Relaxed structures from a DFT study of O at the Σ3 (112)[1-10] symmetric tilt grain boundary in fcc Cu

They can include metastable forms and reference structures, such as a clean host or a free molecule. Learned potentials proposed many of the starting structures, and made any amorphous part.

A periodic cell (231 Cu and 1 O atoms), relaxed in r2SCAN with the first 20 atoms held:
232
Lattice="5.0567 6.1932 0 -5.0567 6.1932 0 0 0 42.5377" pbc="T T T"
Cu 0 0.061 0.922
Cu -1.264 4.151 0.874
Cu 1.264 4.15 0.874
Cu -2.528 6.254 0.922
Cu 0 6.254 0.922
Cu 2.528 6.254 0.922
Cu -1.264 10.344 0.874
Cu 1.264 10.344 0.874
Cu -2.529 3.63 40.982
Cu 0 3.63 40.982
Cu 2.529 3.63 40.982
Cu 0 9.823 40.982
Cu -3.793 5.758 41.424
Cu -1.264 5.758 41.424
Cu 1.264 5.758 41.424
Cu 3.793 5.758 41.424
Cu -1.264 1.926 42.401
Cu 1.264 1.926 42.401
Cu -1.264 8.119 42.401
Cu 1.264 8.119 42.401
Cu 0.001 2.328 2.025
Cu -2.527 8.521 2.025
Cu 0.002 8.521 2.025
Cu 2.53 8.521 2.025
Cu -3.791 6.577 2.958
Cu -1.262 6.577 2.957
Cu 1.266 6.577 2.958
Cu 3.794 6.577 2.958
Cu -2.525 4.491 3.241
Cu 0.003 4.491 3.241
Cu 2.531 4.491 3.241
Cu 0.003 10.684 3.241
Cu -1.262 2.527 4.212
Cu 1.267 2.527 4.212
Cu -1.262 8.72 4.212
Cu 1.267 8.72 4.212
Cu 0.002 0.475 5.032
Cu -2.527 6.668 5.031
Cu 0.002 6.668 5.031
Cu 2.53 6.669 5.032
Cu -1.263 4.604 5.56
Cu 1.265 4.604 5.561
Cu -1.263 10.797 5.56
Cu 1.265 10.797 5.561
Cu 0.001 2.568 6.399
Cu -2.528 8.761 6.399
Cu 0.001 8.761 6.399
Cu 2.529 8.761 6.4
Cu -3.793 6.69 7.159
Cu -1.265 6.689 7.159
Cu 1.264 6.69 7.16
Cu 3.792 6.69 7.16
Cu -2.53 4.629 7.806
Cu -0.002 4.629 7.806
Cu 2.527 4.629 7.806
Cu -0.002 10.822 7.806
Cu -1.266 2.575 8.586
Cu 1.262 2.574 8.586
Cu -1.266 8.767 8.585
Cu 1.262 8.767 8.586
Cu -0.003 0.507 9.324
Cu -2.531 6.7 9.323
Cu -0.004 6.7 9.323
Cu 2.525 6.7 9.324
Cu -1.269 4.639 10.017
Cu 1.26 4.639 10.016
Cu 3.788 4.639 10.017
Cu 1.26 10.832 10.017
Cu -0.005 2.579 10.775
Cu -2.533 8.772 10.773
Cu -0.004 8.772 10.773
Cu 2.524 8.772 10.775
Cu -3.797 6.709 11.503
Cu -1.269 6.708 11.503
Cu 1.258 6.709 11.503
Cu 3.787 6.708 11.503
Cu -2.535 4.645 12.212
Cu -0.006 4.645 12.211
Cu 2.521 4.645 12.211
Cu -0.006 10.838 12.211
Cu -1.27 2.583 12.969
Cu 1.258 2.584 12.968
Cu -1.271 8.776 12.966
Cu 1.258 8.777 12.968
Cu -0.007 0.521 13.686
Cu -2.535 6.715 13.688
Cu -0.008 6.715 13.687
Cu 2.521 6.715 13.686
Cu -1.272 4.649 14.396
Cu 3.784 4.649 14.396
Cu 1.256 4.651 14.398
Cu 1.256 10.844 14.399
Cu -0.008 2.588 15.173
Cu -2.537 8.781 15.172
Cu -0.009 8.781 15.172
Cu 2.519 8.781 15.173
Cu -3.802 6.724 15.868
Cu -1.274 6.723 15.87
Cu 1.255 6.724 15.867
Cu 3.783 6.724 15.865
Cu -2.539 4.654 16.571
Cu -0.009 4.654 16.571
Cu 2.519 4.653 16.573
Cu -0.011 10.846 16.573
Cu -1.275 2.596 17.4
Cu 1.252 2.595 17.399
Cu -1.275 8.782 17.393
Cu 1.256 8.789 17.398
Cu -0.011 0.541 18.03
Cu -2.543 6.738 18.037
Cu -0.008 6.738 18.036
Cu 2.517 6.734 18.03
Cu 3.781 4.642 18.735
Cu -3.801 4.656 18.735
Cu -1.276 4.669 18.725
Cu 1.249 4.656 18.735
Cu -0.01 2.636 19.704
Cu -2.544 8.823 19.693
Cu -0.008 8.823 19.692
Cu 2.513 8.829 19.704
Cu 3.78 6.656 20.14
Cu -3.811 6.685 20.163
Cu -1.276 6.714 20.158
Cu 1.259 6.684 20.162
Cu 1.268 4.348 21.137
Cu -1.275 4.382 21.106
Cu -1.276 10.499 21.139
Cu 1.238 10.543 21.136
Cu -1.278 2.18 21.94
Cu 1.278 2.119 22.086
Cu 1.223 8.313 22.082
Cu -2.543 6.198 22.201
Cu -0.01 6.199 22.201
Cu 2.497 6.159 22.228
Cu -1.278 8.292 22.169
Cu 0.005 12.353 22.228
Cu -2.544 3.9 23.293
Cu -0.011 3.901 23.292
Cu 2.523 3.922 23.317
Cu -0.021 10.116 23.316
O 3.778 7.053 23.449
Cu -3.773 5.832 24.243
Cu 1.218 5.833 24.243
Cu -1.278 5.856 24.23
Cu -2.537 7.953 24.524
Cu -0.019 7.953 24.523
Cu 0.028 1.725 24.647
Cu 2.471 7.918 24.649
Cu -1.278 3.729 25.504
Cu 1.255 3.722 25.489
Cu 1.245 9.915 25.489
Cu -1.278 9.962 25.462
Cu -2.545 5.793 26.311
Cu -0.011 5.794 26.311
Cu 2.536 5.783 26.262
Cu -0.035 11.976 26.262
Cu -1.278 7.864 26.84
Cu -1.278 1.657 26.896
Cu 1.246 1.657 26.861
Cu 1.256 7.849 26.86
Cu -2.542 3.705 27.688
Cu -0.012 3.705 27.688
Cu 2.521 3.71 27.665
Cu -0.018 9.902 27.665
Cu -3.812 5.777 28.43
Cu -1.276 5.779 28.433
Cu 1.26 5.778 28.43
Cu 3.781 5.783 28.422
Cu -0.008 1.647 29.108
Cu -2.54 7.84 29.082
Cu -0.009 7.84 29.082
Cu 2.515 7.84 29.108
Cu -1.275 3.7 29.87
Cu 1.259 3.704 29.861
Cu -1.274 9.898 29.855
Cu 1.249 9.896 29.861
Cu -2.538 5.768 30.598
Cu -0.009 5.768 30.597
Cu 2.521 5.767 30.599
Cu -0.011 11.961 30.599
Cu -1.273 1.635 31.306
Cu 1.259 1.638 31.302
Cu -1.272 7.831 31.29
Cu 1.253 7.83 31.302
Cu -2.539 3.696 32.052
Cu -0.006 3.696 32.053
Cu 2.522 3.697 32.051
Cu -0.01 9.89 32.05
Cu -3.799 5.759 32.779
Cu -1.271 5.76 32.779
Cu 1.257 5.76 32.779
Cu 3.786 5.758 32.781
Cu -0.005 1.629 33.494
Cu -2.532 7.823 33.491
Cu -0.008 7.822 33.491
Cu 2.522 7.822 33.493
Cu -1.27 3.69 34.245
Cu 1.26 3.69 34.246
Cu -1.27 9.883 34.246
Cu 1.258 9.883 34.246
Cu -2.533 5.751 34.963
Cu -0.005 5.751 34.963
Cu 2.524 5.751 34.964
Cu -0.004 11.944 34.964
Cu -1.268 1.623 35.677
Cu 1.261 1.623 35.676
Cu -1.268 7.816 35.677
Cu 1.26 7.816 35.675
Cu -2.532 3.683 36.451
Cu -0.003 3.683 36.451
Cu 2.526 3.683 36.452
Cu -0.004 9.876 36.452
Cu -3.795 5.74 37.142
Cu -1.266 5.74 37.142
Cu 1.262 5.739 37.142
Cu 3.79 5.74 37.143
Cu -0.001 1.617 37.851
Cu -2.53 7.809 37.851
Cu -0.001 7.809 37.851
Cu 2.527 7.81 37.851
Cu -1.265 3.674 38.678
Cu 1.263 3.674 38.678
Cu -1.265 9.867 38.679
Cu 1.264 9.867 38.678
Cu -2.529 5.725 39.305
Cu 0 5.725 39.305
Cu 2.528 5.725 39.306
Cu 0 11.918 39.305
Cu -1.263 1.609 40.011
Cu 1.265 1.609 40.012
Cu -1.263 7.802 40.012
Cu 1.265 7.802 40.012

A slab (232 Cu and 1 O atoms), relaxed in r2SCAN with the first 20 atoms held:
233
Lattice="5.0567 6.1932 0 -5.0567 6.1932 0 0 0 54.39" pbc="T T F"
Cu -2.526 3.67 26.237
Cu 0.003 3.67 26.237
Cu 2.531 3.67 26.237
Cu 0.003 9.863 26.237
Cu -3.79 5.796 26.675
Cu -1.262 5.796 26.675
Cu 1.267 5.796 26.675
Cu 3.795 5.796 26.675
Cu -1.262 1.969 27.656
Cu 1.267 1.969 27.656
Cu -1.262 8.162 27.656
Cu 1.267 8.162 27.656
Cu 0.003 0.103 28.703
Cu -1.262 4.193 28.675
Cu 1.267 4.193 28.675
Cu -2.526 6.297 28.703
Cu 0.003 6.297 28.703
Cu 2.531 6.297 28.703
Cu -1.262 10.386 28.675
Cu 1.267 10.386 28.675
O -0.016 4.586 5.504
Cu -1.381 3.714 6.393
Cu 1.349 3.714 6.394
Cu -1.248 9.939 6.482
Cu 1.217 9.939 6.482
Cu -0.015 5.849 6.943
Cu -2.581 5.79 7.123
Cu 2.551 5.79 7.123
Cu -0.015 11.987 7.115
Cu -1.289 1.641 7.781
Cu 1.258 1.641 7.781
Cu -1.277 7.835 7.758
Cu 1.247 7.835 7.758
Cu -2.54 3.681 8.542
Cu -0.016 3.692 8.533
Cu 2.51 3.682 8.542
Cu -0.015 9.893 8.575
Cu -1.262 5.79 9.225
Cu 1.231 5.79 9.224
Cu -3.802 5.79 9.281
Cu 3.773 5.79 9.281
Cu -0.014 1.659 9.991
Cu -2.536 7.845 9.997
Cu -0.014 7.846 9.981
Cu 2.508 7.844 9.997
Cu -1.278 3.729 10.71
Cu 1.252 3.729 10.71
Cu -1.279 9.913 10.726
Cu 1.253 9.913 10.726
Cu -2.533 5.786 11.444
Cu -0.012 5.785 11.438
Cu 2.51 5.785 11.445
Cu -0.012 11.981 11.455
Cu -1.276 1.659 12.179
Cu 1.254 1.658 12.179
Cu -1.271 7.848 12.178
Cu 1.249 7.848 12.178
Cu -2.538 3.721 12.909
Cu -0.011 3.721 12.903
Cu 2.516 3.721 12.909
Cu -0.011 9.914 12.916
Cu -3.801 5.785 13.64
Cu -1.273 5.785 13.638
Cu 1.253 5.785 13.638
Cu 3.78 5.785 13.64
Cu -0.009 1.655 14.37
Cu -2.535 7.849 14.368
Cu -0.009 7.849 14.372
Cu 2.516 7.849 14.368
Cu -1.271 3.719 15.098
Cu 1.255 3.719 15.098
Cu -1.274 9.914 15.102
Cu 1.258 9.914 15.102
Cu -2.535 5.782 15.829
Cu -0.007 5.783 15.829
Cu 2.52 5.783 15.83
Cu -0.007 11.975 15.829
Cu -1.272 1.654 16.556
Cu 1.259 1.653 16.556
Cu -1.27 7.847 16.56
Cu 1.257 7.847 16.56
Cu -2.534 3.717 17.295
Cu -0.006 3.717 17.294
Cu 2.521 3.716 17.295
Cu -0.006 9.909 17.295
Cu -3.798 5.779 18.02
Cu -1.27 5.779 18.02
Cu 1.26 5.779 18.02
Cu 3.788 5.779 18.02
Cu -0.004 1.651 18.742
Cu -2.533 7.845 18.744
Cu -0.004 7.844 18.745
Cu 2.525 7.844 18.744
Cu -1.267 3.715 19.493
Cu 1.26 3.715 19.494
Cu -1.268 9.908 19.493
Cu 1.261 9.908 19.493
Cu -2.531 5.776 20.208
Cu -0.002 5.776 20.208
Cu 2.526 5.776 20.208
Cu -0.003 11.969 20.209
Cu -1.265 1.65 20.927
Cu 1.262 1.65 20.927
Cu -1.266 7.843 20.928
Cu 1.263 7.843 20.928
Cu -2.53 3.712 21.701
Cu -0.001 3.712 21.702
Cu 2.528 3.712 21.701
Cu -0.001 9.905 21.7
Cu -3.792 5.77 22.39
Cu -1.264 5.77 22.39
Cu 1.264 5.77 22.39
Cu 3.792 5.77 22.39
Cu 0.001 1.648 23.104
Cu -2.527 7.842 23.103
Cu 0.001 7.842 23.104
Cu 2.529 7.842 23.103
Cu -1.263 3.709 23.93
Cu 1.266 3.708 23.93
Cu -1.263 9.902 23.93
Cu 1.265 9.902 23.93
Cu -2.526 5.761 24.555
Cu 0.002 5.761 24.555
Cu 2.53 5.761 24.555
Cu 0.002 11.954 24.555
Cu -1.261 1.647 25.266
Cu 1.267 1.647 25.266
Cu -1.262 7.84 25.266
Cu 1.267 7.84 25.266
Cu 0.004 2.365 29.819
Cu -2.525 8.558 29.819
Cu 0.004 8.558 29.819
Cu 2.532 8.558 29.819
Cu -3.789 6.609 30.743
Cu -1.26 6.609 30.743
Cu 1.268 6.609 30.743
Cu 3.797 6.609 30.743
Cu -2.523 4.525 31.04
Cu 0.005 4.525 31.04
Cu 2.533 4.525 31.04
Cu 0.005 10.718 31.04
Cu -1.259 2.557 32.006
Cu 1.269 2.558 32.006
Cu -1.259 8.751 32.006
Cu 1.269 8.751 32.006
Cu 0.004 0.504 32.821
Cu -2.525 6.697 32.821
Cu 0.004 6.697 32.82
Cu 2.532 6.697 32.821
Cu -1.261 4.634 33.358
Cu 1.267 4.634 33.358
Cu -1.261 10.827 33.358
Cu 1.267 10.827 33.358
Cu 0.003 2.598 34.194
Cu -2.526 8.791 34.194
Cu 0.003 8.791 34.194
Cu 2.531 8.791 34.194
Cu -3.791 6.72 34.951
Cu -1.262 6.72 34.951
Cu 1.266 6.72 34.951
Cu 3.795 6.72 34.951
Cu -2.528 4.66 35.603
Cu 0.001 4.66 35.603
Cu 2.529 4.66 35.603
Cu 0 10.853 35.603
Cu -1.264 2.606 36.381
Cu 1.264 2.606 36.381
Cu -1.264 8.799 36.381
Cu 1.264 8.799 36.381
Cu -0.001 0.538 37.118
Cu -2.53 6.731 37.118
Cu -0.002 6.731 37.118
Cu 2.527 6.731 37.118
Cu -3.795 4.671 37.816
Cu -1.267 4.671 37.816
Cu 1.262 4.671 37.816
Cu 3.79 4.671 37.816
Cu -0.002 2.611 38.567
Cu -2.531 8.804 38.567
Cu -0.002 8.804 38.567
Cu 2.526 8.804 38.567
Cu -3.796 6.74 39.3
Cu -1.267 6.74 39.3
Cu 1.261 6.74 39.3
Cu 3.789 6.74 39.3
Cu -2.533 4.678 40.017
Cu -0.005 4.678 40.017
Cu 2.524 4.678 40.017
Cu -0.005 10.871 40.017
Cu -1.27 2.617 40.753
Cu 1.259 2.617 40.753
Cu -1.27 8.81 40.753
Cu 1.259 8.81 40.753
Cu -0.006 0.552 41.485
Cu -2.535 6.745 41.485
Cu -0.006 6.745 41.485
Cu 2.522 6.745 41.485
Cu -3.799 4.683 42.214
Cu -1.271 4.683 42.214
Cu 1.258 4.683 42.214
Cu 3.786 4.683 42.214
Cu -0.007 2.621 42.942
Cu -2.535 8.814 42.942
Cu -0.007 8.814 42.942
Cu 2.522 8.814 42.942
Cu -3.801 6.75 43.672
Cu -1.272 6.75 43.672
Cu 1.256 6.75 43.672
Cu 3.784 6.75 43.672
Cu -2.538 4.681 44.41
Cu -0.009 4.681 44.41
Cu 2.519 4.681 44.41
Cu -0.009 10.874 44.41
Cu -1.274 2.625 45.128
Cu 1.254 2.625 45.128
Cu -1.274 8.818 45.128
Cu 1.254 8.819 45.128
Cu -0.01 0.525 45.842
Cu -2.539 6.718 45.842
Cu -0.01 6.718 45.842
Cu 2.518 6.718 45.842
Cu -3.803 4.667 46.641
Cu -1.275 4.667 46.641
Cu 1.254 4.667 46.641
Cu 3.782 4.667 46.641
Cu -0.01 2.624 47.296
Cu -2.538 8.817 47.296
Cu -0.01 8.817 47.296
Cu 2.518 8.817 47.296
Cu -3.802 6.791 47.925
Cu -1.274 6.791 47.925
Cu 1.254 6.791 47.925
Cu 3.783 6.791 47.925

A slab (232 Cu and 1 O atoms), relaxed in r2SCAN with the first 20 atoms held:
233
Lattice="5.0567 6.1932 0 -5.0567 6.1932 0 0 0 54.39" pbc="T T F"
Cu -2.526 3.67 26.237
Cu 0.003 3.67 26.237
Cu 2.531 3.67 26.237
Cu 0.003 9.863 26.237
Cu -3.79 5.796 26.675
Cu -1.262 5.796 26.675
Cu 1.267 5.796 26.675
Cu 3.795 5.796 26.675
Cu -1.262 1.969 27.656
Cu 1.267 1.969 27.656
Cu -1.262 8.162 27.656
Cu 1.267 8.162 27.656
Cu 0.003 0.103 28.703
Cu -1.262 4.193 28.675
Cu 1.267 4.193 28.675
Cu -2.526 6.297 28.703
Cu 0.003 6.297 28.703
Cu 2.531 6.297 28.703
Cu -1.262 10.386 28.675
Cu 1.267 10.386 28.675
O -2.535 8.569 6.281
Cu 1.223 3.779 6.412
Cu -1.237 9.974 6.412
Cu -1.275 3.753 6.473
Cu 1.26 9.947 6.473
Cu -2.535 5.747 7.103
Cu 0.014 5.757 7.104
Cu 2.521 5.801 7.105
Cu -0.029 11.951 7.104
Cu 1.242 1.623 7.707
Cu -1.258 7.817 7.706
Cu -1.275 1.64 7.766
Cu 1.259 7.833 7.767
Cu -2.536 3.695 8.56
Cu 0.002 3.699 8.553
Cu 2.521 3.754 8.607
Cu -0.018 9.893 8.553
Cu -3.795 5.811 9.262
Cu -1.277 5.812 9.262
Cu 1.253 5.806 9.272
Cu 3.789 5.806 9.272
Cu 0.007 1.665 9.963
Cu -2.536 7.87 9.971
Cu -0.021 7.858 9.962
Cu 2.521 7.862 9.995
Cu -1.268 3.741 10.72
Cu 1.251 3.735 10.736
Cu -1.264 9.928 10.736
Cu 1.255 9.934 10.721
Cu -2.534 5.802 11.457
Cu -0.006 5.803 11.454
Cu 2.523 5.804 11.453
Cu -0.004 11.996 11.454
Cu -1.262 1.674 12.171
Cu 1.261 1.67 12.176
Cu -1.27 7.863 12.176
Cu 1.254 7.866 12.171
Cu -2.533 3.732 12.909
Cu -0.004 3.733 12.917
Cu 2.525 3.736 12.918
Cu -0.004 9.926 12.917
Cu -3.798 5.797 13.643
Cu -1.267 5.797 13.644
Cu 1.261 5.8 13.643
Cu 3.789 5.8 13.642
Cu -0.003 1.667 14.371
Cu -2.531 7.862 14.369
Cu -0.003 7.861 14.371
Cu 2.525 7.859 14.364
Cu -1.267 3.73 15.101
Cu 1.261 3.731 15.105
Cu -1.266 9.925 15.106
Cu 1.263 9.923 15.102
Cu -2.53 5.793 15.829
Cu -0.001 5.793 15.832
Cu 2.527 5.792 15.833
Cu -0.003 11.987 15.833
Cu -1.267 1.664 16.558
Cu 1.263 1.664 16.559
Cu -1.265 7.857 16.559
Cu 1.264 7.857 16.558
Cu -2.53 3.726 17.296
Cu -0.002 3.726 17.297
Cu 2.528 3.725 17.297
Cu 0 9.919 17.297
Cu -3.792 5.788 18.021
Cu -1.265 5.788 18.021
Cu 1.264 5.787 18.023
Cu 3.792 5.788 18.023
Cu 0.001 1.659 18.745
Cu -2.528 7.853 18.747
Cu 0.001 7.853 18.745
Cu 2.529 7.852 18.745
Cu -1.263 3.722 19.495
Cu 1.265 3.722 19.494
Cu -1.263 9.915 19.494
Cu 1.266 9.915 19.495
Cu -2.527 5.783 20.209
Cu 0.001 5.783 20.209
Cu 2.53 5.783 20.211
Cu 0.001 11.976 20.209
Cu -1.263 1.656 20.929
Cu 1.265 1.656 20.929
Cu -1.262 7.849 20.929
Cu 1.266 7.849 20.929
Cu -2.526 3.717 21.703
Cu 0.002 3.717 21.702
Cu 2.53 3.717 21.701
Cu 0.002 9.91 21.702
Cu -3.79 5.774 22.391
Cu -1.262 5.774 22.391
Cu 1.266 5.774 22.391
Cu 3.795 5.774 22.391
Cu 0.003 1.652 23.104
Cu -2.525 7.845 23.104
Cu 0.003 7.845 23.105
Cu 2.532 7.845 23.104
Cu -1.261 3.711 23.931
Cu 1.268 3.711 23.93
Cu -1.261 9.904 23.931
Cu 1.267 9.905 23.931
Cu -2.525 5.763 24.555
Cu 0.004 5.763 24.555
Cu 2.532 5.763 24.555
Cu 0.004 11.957 24.555
Cu -1.26 1.648 25.266
Cu 1.269 1.648 25.266
Cu -1.259 7.841 25.266
Cu 1.269 7.841 25.266
Cu 0.004 2.363 29.819
Cu -2.525 8.556 29.82
Cu 0.004 8.557 29.82
Cu 2.532 8.556 29.82
Cu -3.789 6.605 30.742
Cu -1.26 6.605 30.742
Cu 1.268 6.605 30.742
Cu 3.796 6.605 30.742
Cu -2.524 4.521 31.042
Cu 0.005 4.521 31.043
Cu 2.533 4.521 31.042
Cu 0.005 10.714 31.042
Cu -1.26 2.552 32.007
Cu 1.268 2.552 32.006
Cu -1.26 8.745 32.006
Cu 1.268 8.745 32.007
Cu 0.003 0.496 32.82
Cu -2.525 6.689 32.82
Cu 0.003 6.689 32.82
Cu 2.531 6.689 32.82
Cu -1.262 4.626 33.36
Cu 1.266 4.626 33.36
Cu -1.262 10.819 33.36
Cu 1.266 10.819 33.36
Cu 0.002 2.589 34.195
Cu -2.527 8.782 34.195
Cu 0.002 8.782 34.195
Cu 2.53 8.782 34.195
Cu -3.792 6.711 34.951
Cu -1.263 6.71 34.951
Cu 1.265 6.71 34.951
Cu 3.793 6.711 34.951
Cu -2.529 4.65 35.605
Cu -0.001 4.65 35.604
Cu 2.528 4.65 35.604
Cu -0.001 10.843 35.604
Cu -1.265 2.595 36.381
Cu 1.263 2.595 36.381
Cu -1.265 8.788 36.381
Cu 1.263 8.788 36.381
Cu -0.003 0.527 37.118
Cu -2.531 6.72 37.118
Cu -0.003 6.72 37.118
Cu 2.526 6.72 37.118
Cu -3.797 4.659 37.817
Cu -1.268 4.659 37.817
Cu 1.26 4.659 37.817
Cu 3.789 4.659 37.817
Cu -0.004 2.599 38.567
Cu -2.532 8.792 38.567
Cu -0.004 8.792 38.567
Cu 2.525 8.792 38.567
Cu -3.797 6.727 39.3
Cu -1.269 6.727 39.3
Cu 1.259 6.727 39.3
Cu 3.788 6.727 39.3
Cu -2.535 4.665 40.017
Cu -0.006 4.665 40.017
Cu 2.522 4.665 40.017
Cu -0.006 10.858 40.017
Cu -1.271 2.604 40.753
Cu 1.257 2.604 40.753
Cu -1.271 8.797 40.753
Cu 1.257 8.797 40.753
Cu -0.008 0.538 41.485
Cu -2.536 6.731 41.485
Cu -0.008 6.731 41.485
Cu 2.52 6.731 41.485
Cu -3.801 4.669 42.215
Cu -1.273 4.669 42.215
Cu 1.256 4.669 42.215
Cu 3.784 4.669 42.215
Cu -0.009 2.607 42.943
Cu -2.537 8.8 42.943
Cu -0.009 8.8 42.943
Cu 2.52 8.8 42.943
Cu -3.802 6.735 43.673
Cu -1.274 6.735 43.673
Cu 1.254 6.735 43.673
Cu 3.783 6.735 43.673
Cu -2.54 4.666 44.41
Cu -0.011 4.666 44.41
Cu 2.517 4.666 44.41
Cu -0.011 10.86 44.41
Cu -1.276 2.61 45.129
Cu 1.252 2.61 45.129
Cu -1.276 8.803 45.129
Cu 1.252 8.803 45.129
Cu -0.012 0.51 45.842
Cu -2.541 6.703 45.842
Cu -0.012 6.703 45.842
Cu 2.516 6.703 45.842
Cu -1.277 4.652 46.642
Cu 1.252 4.652 46.642
Cu 3.78 4.652 46.642
Cu 1.252 10.845 46.642
Cu -0.012 2.609 47.296
Cu -2.54 8.802 47.296
Cu -0.012 8.802 47.297
Cu 2.517 8.802 47.296
Cu -3.804 6.776 47.926
Cu -1.276 6.776 47.926
Cu 1.253 6.776 47.926
Cu 3.781 6.776 47.926
